Relaxed surfaces of ScTiHf2N4 (Cmmm)

Miller indices refer to the conventional cell with roughly a = 6.2 Å, b = 8.8 Å, c = 3.1 Å. A slab's termination, or an adsorbate's site, needn't be the most stable one. Unless it was free, the lattice is the bulk crystal's, which may come from another functional.

A (010) slab (6 Hf, 12 N, 3 Sc and 3 Ti atoms), relaxed in PBEsol with the first 8 atoms held:
24
Lattice="3.1288 0 0 0 6.2635 0 0 0 26.0679" pbc="T T F"
Hf 1.564 1.566 11.942
N 0 3.132 11.917
Hf 1.564 4.698 11.942
N 0 0 11.968
Ti 0 0 14.151
N 1.564 1.521 14.151
Sc 0 3.132 14.151
N 1.564 4.742 14.151
N 0 0 7.467
N 0 3.132 7.463
Hf 1.564 1.585 7.645
Hf 1.564 4.678 7.645
N 1.564 1.6 9.72
Ti 0 3.132 9.748
N 1.564 4.663 9.72
Sc 0 0 9.768
Hf 1.564 1.546 16.342
Hf 1.564 4.718 16.342
N 0 0 16.369
N 0 3.132 16.389
Ti 0 3.132 18.407
Sc 0 0 18.552
N 1.564 1.643 18.573
N 1.564 4.621 18.573

A (201) slab (10 Hf, 20 N, 5 Sc and 5 Ti atoms), relaxed in PBEsol:
40
Lattice="6.2535 0 0 0.0139 6.2535 0 0 0 23.9171" pbc="T T F"
N 3.164 3.157 7.503
N 6.224 3.156 7.496
N 3.169 6.217 7.496
N 6.23 6.216 7.503
Sc 1.575 1.572 7.588
Hf 4.687 1.567 7.616
Hf 1.578 4.684 7.616
Ti 4.676 4.665 7.724
N 4.68 1.578 9.724
Ti 3.132 3.125 9.743
N 1.588 4.677 9.724
N 4.683 4.673 9.732
Sc 0.007 0.007 9.773
Hf 3.118 0.011 9.76
N 1.585 1.582 9.765
Hf 0.018 3.118 9.76
N 3.109 3.103 11.93
N 0.027 0.027 11.987
N 3.106 0.024 11.959
Ti 1.568 1.565 11.959
Hf 4.695 1.565 11.959
N 0.031 3.106 11.959
Hf 1.575 4.692 11.959
Sc 4.702 4.692 11.959
Sc 3.13 3.123 14.144
Ti 0.005 0.005 14.174
Hf 3.119 0.012 14.157
N 1.551 1.548 14.152
N 4.71 1.552 14.193
Hf 0.019 3.119 14.157
N 1.563 4.706 14.193
N 4.721 4.711 14.186
Ti 4.729 4.718 16.193
Sc 1.561 1.558 16.329
Hf 4.703 1.562 16.301
Hf 1.573 4.7 16.301
N 3.175 3.167 16.415
N 6.235 3.167 16.421
N 3.18 6.228 16.421
N 6.24 6.226 16.414
